Relaxed crystal structures

Ba5GeN2 (I4/mmm), relaxed in r2SCAN:
{"group": "I4/mmm", "cell": {"a": 5.141, "c": 17.23}, "sites": [["Ba", "2a", 0, 0, 0], ["Ba", "8g", 0, 0.5, 0.1569], ["Ge", "2b", 0, 0, 0.5], ["N", "4e", 0, 0, 0.2028]]}

Ba5GeN2 (Pbam), relaxed in r2SCAN:
{"group": "Pbam", "cell": {"a": 11.019, "b": 12.085, "c": 7.925}, "sites": [["Ge", "4g", 0.1336, 0.1773, 0], ["N", "4f", 0, 0.5, 0.2591], ["N", "4h", 0.3828, 0.3543, 0.5], ["Ba", "4e", 0, 0, 0.2841], ["Ba", "4g", 0.1539, 0.4522, 0], ["Ba", "4h", 0.1398, 0.3969, 0.5], ["Ba", "8i", 0.3889, 0.2135, 0.2466]]}

Ba5GeN2 (Pnma), relaxed in r2SCAN:
{"group": "Pnma", "cell": {"a": 7.995, "b": 16.351, "c": 7.546}, "sites": [["Ba", "8d", 0.8614, 0.0671, 0.3411], ["Ba", "8d", 0.4178, 0.1192, 0.6929], ["Ba", "4c", 0.1407, 0.25, 0.4094], ["Ge", "4c", 0.205, 0.25, 0.9696], ["N", "8d", 0.1942, 0.0709, 0.4722]]}

Ba5GeN2 (P21/m), relaxed in r2SCAN:
{"group": "P2_1/m", "cell": {"a": 18.615, "b": 4.082, "c": 7.525, "beta": 96.15}, "sites": [["Ba", "2e", 0.4016, 0.75, 0.2943], ["Ba", "2e", 0.2199, 0.25, 0.2435], ["Ba", "2e", 0.0329, 0.75, 0.2028], ["Ba", "2e", 0.8449, 0.25, 0.1605], ["Ba", "2e", 0.6583, 0.75, 0.1407], ["N", "2e", 0.0915, 0.25, 0.0153], ["N", "2e", 0.2788, 0.75, 0.0701], ["Ge", "2e", 0.5083, 0.25, 0.1049]]}

Ba5GeN2 (Pmmn), no spin, relaxed in r2SCAN:
{"group": "Pmmn", "origin": 2, "cell": {"a": 15.229, "b": 5.464, "c": 6.337}, "sites": [["N", "4f", 0.4173, 0.25, 0.3903], ["Ge", "2b", 0.25, 0.75, 0.9267], ["Ba", "2a", 0.25, 0.25, 0.5255], ["Ba", "4f", 0.5836, 0.25, 0.5056], ["Ba", "4f", 0.3903, 0.25, 0.013]]}

Ba5GeN2 (Pm), relaxed in r2SCAN:
{"group": "Pm", "cell": {"a": 6.808, "b": 4.124, "c": 20.429, "beta": 89.76}, "sites": [["Ba", "1a", 0.409, 0, 0.0914], ["Ba", "1b", 0.9185, 0.5, 0.1642], ["Ge", "1b", 0.1189, 0.5, 1.0182], ["Ge", "1a", 0.8935, 0, 0.0354], ["Ba", "1b", 0.7465, 0.5, 0.8923], ["Ba", "1a", 0.2293, 0, 0.8854], ["N", "1a", 0.5613, 0, 0.8136], ["N", "1b", 1.0541, 0.5, 0.8081], ["Ba", "1a", 0.8888, 0, 0.7414], ["Ba", "1b", 0.3985, 0.5, 0.744], ["Ba", "1a", 0.2879, 0, 0.5084], ["Ba", "1b", 0.7807, 0.5, 0.5083], ["N", "1a", 0.6121, 0, 0.4341], ["N", "1b", 0.1146, 0.5, 0.437], ["Ba", "1a", 0.9499, 0, 0.3665], ["Ba", "1b", 0.4447, 0.5, 0.3592]]}

Ba5GeN2 (Pm), no spin, relaxed in r2SCAN:
{"group": "Pm", "cell": {"a": 6.808, "b": 4.123, "c": 100.724, "beta": 83.45}, "sites": [["Ge", "1b", 0.3309, 0.5, -0.0023], ["Ge", "1a", 1.109, 0, 0.0017], ["Ba", "1a", 0.5979, 0, 0.0141], ["Ba", "1b", 1.0954, 0.5, 0.0288], ["Ge", "1b", 0.5667, 0.5, 0.042], ["Ge", "1a", 0.347, 0, 0.048], ["Ba", "1a", 0.8091, 0, 0.0618], ["Ba", "1b", 0.3228, 0.5, 0.0749], ["Ge", "1b", 0.7867, 0.5, 0.0888], ["Ge", "1a", 0.564, 0, 0.0946], ["Ba", "1a", 1.0277, 0, 0.1086], ["Ba", "1b", 0.5412, 0.5, 0.1216], ["Ge", "1b", 0.0048, 0.5, 0.1356], ["Ge", "1a", 0.7815, 0, 0.1414], ["Ba", "1a", 0.2477, 0, 0.1551], ["Ba", "1b", 0.7556, 0.5, 0.1686], ["Ge", "1b", 0.2372, 0.5, 0.1823], ["Ge", "1a", 0.0065, 0, 0.1874], ["Ba", "1a", 0.4522, 0, 0.2028], ["Ba", "1b", -0.0373, 0.5, 0.2131], ["Ba", "1a", -0.0309, 0, 0.2537], ["Ba", "1b", 0.4651, 0.5, 0.2525], ["N", "1a", 0.608, 0, 0.2678], ["N", "1b", 0.1091, 0.5, 0.268], ["Ba", "1a", 0.2575, 0, 0.2828], ["Ba", "1b", 0.7517, 0.5, 0.2828], ["Ba", "1a", 0.8104, 0, 0.3295], ["Ba", "1b", 0.3106, 0.5, 0.3295], ["N", "1a", 0.4562, 0, 0.3443], ["N", "1b", 0.9559, 0.5, 0.3443], ["Ba", "1a", 0.1002, 0, 0.3592], ["Ba", "1b", 0.6003, 0.5, 0.3592], ["Ba", "1a", 0.5096, 0, 0.4059], ["Ba", "1b", 1.0096, 0.5, 0.4059], ["N", "1a", 0.1543, 0, 0.4208], ["N", "1b", 0.6543, 0.5, 0.4208], ["Ba", "1a", 0.7991, 0, 0.4356], ["Ba", "1b", 0.2991, 0.5, 0.4356], ["Ba", "1a", 0.1516, 0, 0.4823], ["Ba", "1b", 0.6517, 0.5, 0.4823], ["N", "1a", 0.7964, 0, 0.4971], ["N", "1b", 0.2964, 0.5, 0.4971], ["Ba", "1a", 0.441, 0, 0.512], ["Ba", "1b", 0.941, 0.5, 0.512], ["Ba", "1a", 0.7967, 0, 0.5587], ["Ba", "1b", 0.2967, 0.5, 0.5587], ["N", "1a", 0.4414, 0, 0.5736], ["N", "1b", 0.9414, 0.5, 0.5736], ["Ba", "1a", 0.0861, 0, 0.5884], ["Ba", "1b", 0.5861, 0.5, 0.5884], ["Ba", "1a", 0.4307, 0, 0.6351], ["Ba", "1b", 0.9307, 0.5, 0.6351], ["N", "1a", 0.0755, 0, 0.65], ["N", "1b", 0.5755, 0.5, 0.65], ["Ba", "1a", 0.7201, 0, 0.6648], ["Ba", "1b", 0.2201, 0.5, 0.6648], ["Ba", "1a", 1.0688, 0, 0.7116], ["Ba", "1b", 0.5688, 0.5, 0.7116], ["N", "1a", 0.7136, 0, 0.7264], ["N", "1b", 0.2136, 0.5, 0.7264], ["Ba", "1a", 0.3583, 0, 0.7413], ["Ba", "1b", 0.8583, 0.5, 0.7413], ["Ba", "1a", 0.7811, 0, 0.788], ["Ba", "1b", 0.2811, 0.5, 0.788], ["N", "1a", 0.4256, 0, 0.8028], ["N", "1b", 0.9256, 0.5, 0.8028], ["Ba", "1a", 1.0708, 0, 0.8177], ["Ba", "1b", 0.5708, 0.5, 0.8177], ["Ba", "1a", 0.5679, 0, 0.8643], ["Ba", "1b", 1.0677, 0.5, 0.8643], ["N", "1a", 1.2135, 0, 0.8793], ["N", "1b", 0.7133, 0.5, 0.8793], ["Ba", "1a", 0.8585, 0, 0.894], ["Ba", "1b", 0.3584, 0.5, 0.894], ["Ba", "1a", 1.1913, 0, 0.9418], ["Ba", "1b", 0.6994, 0.5, 0.9424], ["N", "1a", 0.8412, 0, 0.9565], ["N", "1b", 0.3342, 0.5, 0.9553], ["Ba", "1a", 0.4821, 0, 0.9712], ["Ba", "1b", 0.9951, 0.5, 0.9725]]}

Ba5GeN2 (P21/m), relaxed in r2SCAN:
{"group": "P2_1/m", "cell": {"a": 69.54, "b": 4.095, "c": 9.984, "beta": 92.35}, "sites": [["N", "2e", 0.0189, 0.25, 0.8935], ["N", "2e", 0.0565, 0.75, 0.6797], ["N", "2e", 0.0939, 0.25, 0.466], ["N", "2e", 0.1315, 0.75, 0.2523], ["N", "2e", 0.1693, 0.25, 0.039], ["N", "2e", 0.2069, 0.75, 0.8252], ["N", "2e", 0.2444, 0.25, 0.612], ["N", "2e", 0.2823, 0.75, 0.4029], ["N", "2e", 0.3193, 0.25, 0.1931], ["N", "2e", 0.3603, 0.75, 0.0094], ["Ba", "2e", 0.0579, 0.25, 0.8688], ["Ba", "2e", 0.0954, 0.75, 0.6541], ["Ba", "2e", 0.1328, 0.25, 0.4399], ["Ba", "2e", 0.1706, 0.75, 0.2275], ["Ba", "2e", 0.2082, 0.25, 0.0143], ["Ba", "2e", 0.2456, 0.75, 0.7999], ["Ba", "2e", 0.2832, 0.25, 0.5881], ["Ba", "2e", 0.3205, 0.75, 0.3786], ["Ba", "2e", 0.3581, 0.25, 0.1835], ["Ba", "2e", 0.3994, 0.75, 0.0577], ["Ba", "2e", 0.0202, 0.75, 0.0816], ["Ba", "2e", 0.9824, 0.25, 0.294], ["Ba", "2e", 0.945, 0.75, 0.5084], ["Ba", "2e", 0.9075, 0.25, 0.723], ["Ba", "2e", 0.8698, 0.75, 0.9357], ["Ba", "2e", 0.8321, 0.25, 0.1486], ["Ba", "2e", 0.7946, 0.75, 0.3634], ["Ba", "2e", 0.7568, 0.25, 0.5773], ["Ba", "2e", 0.7188, 0.75, 0.7921], ["Ba", "2e", 0.6786, 0.25, 1.0043], ["Ba", "2e", 0.634, 0.75, 0.1982], ["Ba", "2e", 0.4516, 0.75, 0.7008], ["Ba", "2e", 0.4962, 0.75, 0.3073], ["Ba", "2e", 0.5429, 0.75, 0.9144], ["Ba", "2e", 0.5881, 0.75, 0.5271], ["Ge", "2e", 0.4189, 0.25, 0.8399], ["Ge", "2e", 0.4635, 0.25, 0.4455], ["Ge", "2e", 0.5087, 0.25, 0.0504], ["Ge", "2e", 0.5537, 0.25, 0.6587], ["Ge", "2e", 0.5967, 0.25, 0.2763]]}

BaGe (Cmcm), no spin, relaxed in r2SCAN:
{"group": "Cmcm", "cell": {"a": 5.081, "b": 12.061, "c": 4.322}, "sites": [["Ba", "4c", 0, 0.1365, 0.25], ["Ge", "4c", 0, 0.4361, 0.25]]}

Ba5GeN2 (P21/m), relaxed in r2SCAN+rVV10:
{"group": "P2_1/m", "cell": {"a": 18.491, "b": 4.045, "c": 7.392, "beta": 96.79}, "sites": [["Ba", "2e", 0.4032, 0.75, 0.3046], ["Ba", "2e", 0.2204, 0.25, 0.2522], ["Ba", "2e", 0.0336, 0.75, 0.2073], ["Ba", "2e", 0.8453, 0.25, 0.1606], ["Ba", "2e", 0.66, 0.75, 0.1384], ["N", "2e", 0.0918, 0.25, 0.018], ["N", "2e", 0.2797, 0.75, 0.0758], ["Ge", "2e", 0.5088, 0.25, 0.1071]]}

Ba5GeN2 (Pmmn), relaxed in r2SCAN+rVV10:
{"group": "Pmmn", "origin": 2, "cell": {"a": 15.289, "b": 5.213, "c": 5.938}, "sites": [["N", "4f", 0.4322, 0.25, 0.3452], ["Ge", "2b", 0.25, 0.75, 0.939], ["Ba", "2a", 0.25, 0.25, 0.4025], ["Ba", "4f", 0.5897, 0.25, 0.5144], ["Ba", "4f", 0.4035, 0.25, -0.0623]]}

Ba5GeN2 (P-62c), relaxed in r2SCAN:
{"group": "P-62c", "cell": {"a": 12.221, "c": 12.443}, "sites": [["Ba", "2b", 0, 0, 0.25], ["Ba", "4f", "1/3", "2/3", 0.0058], ["Ba", "6g", 0.3098, 0, 0], ["Ba", "6g", 0.6265, 0, 0], ["Ba", "6h", 0.0619, 0.5034, 0.25], ["Ba", "6h", 0.4534, 0.239, 0.25], ["Ge", "6h", 0.1261, 0.8105, 0.25], ["N", "12i", 0.122, 0.5274, 0.6008]]}
